Relaxed crystal structures

Pr2MgMnO6 (R-3), relaxed in r2SCAN+U:
{"group": "R-3", "cell": {"a": 5.506, "c": 13.132}, "sites": [["Pr", "6c", 0, 0, 0.2512], ["Mg", "3a", 0, 0, 0], ["Mn", "3b", 0, 0, 0.5], ["O", "18f", 0.0142, 0.4436, 0.2483]]}

La2MnGaO6 (P21/c), relaxed in r2SCAN+U:
{"group": "P2_1/n", "cell": {"a": 5.623, "b": 5.551, "c": 7.724, "beta": 90.8}, "sites": [["La", "4e", 0.9947, -0.0231, 0.2515], ["Mn", "2c", 0, 0.5, 0], ["Ga", "2b", 0.5, 0, 0], ["O", "4e", 0.2941, 0.2653, -0.0414], ["O", "4e", 0.2175, 0.7728, 0.961], ["O", "4e", 0.9257, 0.4823, 0.7549]]}

La2MnRuO6 (P21/c), relaxed in r2SCAN+U:
{"group": "P2_1/n", "cell": {"a": 5.633, "b": 5.692, "c": 7.958, "beta": 90.18}, "sites": [["La", "4e", 0.9895, -0.0554, 0.2513], ["Mn", "2c", 0, 0.5, 0], ["Ru", "2b", 0.5, 0, 0], ["O", "4e", 0.3037, 0.2879, -0.0517], ["O", "4e", 0.2077, 0.8053, 0.9545], ["O", "4e", 0.908, 0.4825, 0.744]]}

LiLa2MnO6 (P21/c), relaxed in r2SCAN+U:
{"group": "P2_1/n", "cell": {"a": 5.53, "b": 5.377, "c": 7.705, "beta": 90.01}, "sites": [["La", "4e", 0.9974, -0.0213, 0.2518], ["Mn", "2c", 0, 0.5, 0], ["Li", "2b", 0.5, 0, 0], ["O", "4e", 0.2603, 0.2822, -0.0356], ["O", "4e", 0.2154, 0.7666, 0.9668], ["O", "4e", 0.934, 0.4959, 0.7601]]}

La2MnNbO6 (P21/c), relaxed in r2SCAN+U:
{"group": "P2_1/n", "cell": {"a": 5.713, "b": 5.801, "c": 8.058, "beta": 90.12}, "sites": [["La", "4e", 0.9889, -0.0609, 0.2516], ["Mn", "2c", 0, 0.5, 0], ["Nb", "2b", 0.5, 0, 0], ["O", "4e", 0.3073, 0.2907, -0.0584], ["O", "4e", 0.2044, 0.813, 0.9534], ["O", "4e", 0.8997, 0.4777, 0.7433]]}

Sm2MnVO6 (P21/c), relaxed in r2SCAN+U:
{"group": "P2_1/n", "cell": {"a": 5.414, "b": 5.76, "c": 7.64, "beta": 89.6}, "sites": [["Sm", "4e", 0.9787, -0.0672, 0.2485], ["Mn", "2c", 0, 0.5, 0], ["V", "2b", 0.5, 0, 0], ["O", "4e", 0.3162, 0.2905, -0.0593], ["O", "4e", 0.2053, 0.8124, 0.9484], ["O", "4e", 0.8943, 0.4649, 0.7333]]}

La2MnAlO6 (P21/c), relaxed in r2SCAN+U:
{"group": "P2_1/c", "cell": {"a": 7.726, "b": 5.465, "c": 5.464, "beta": 89.14}, "sites": [["La", "4e", 0.2556, 0.9989, 0.0115], ["Mn", "2c", 0, 0, 0.5], ["Al", "2d", 0.5, 0, 0.5], ["O", "4e", 0.2593, 0.0547, 0.4998], ["O", "4e", 0.029, 0.7206, 0.2993], ["O", "4e", 0.4732, 0.7553, 0.2452]]}

La2MnAlO6 (Pmc21), relaxed in r2SCAN+U:
{"group": "Pmc2_1", "cell": {"a": 15.51, "b": 5.461, "c": 5.438}, "sites": [["La", "4c", 0.2572, 0.749, 0.012], ["La", "2a", 0, 0.7561, 0.9732], ["La", "2b", 0.5, 0.7511, 1.0052], ["Mn", "4c", 0.129, 0.7483, 0.4976], ["Al", "4c", 0.3796, 0.751, 0.505], ["O", "4c", 0.2594, 0.8063, 0.4979], ["O", "2a", 0, 0.6916, 0.5041], ["O", "2b", 0.5, 0.7004, 0.5033], ["O", "4c", 0.1442, 0.4653, 0.2837], ["O", "4c", 0.1122, 0.0343, 0.7123], ["O", "4c", 0.3662, 0.5007, 0.2531], ["O", "4c", 0.3921, 0.9978, 0.7559]]}
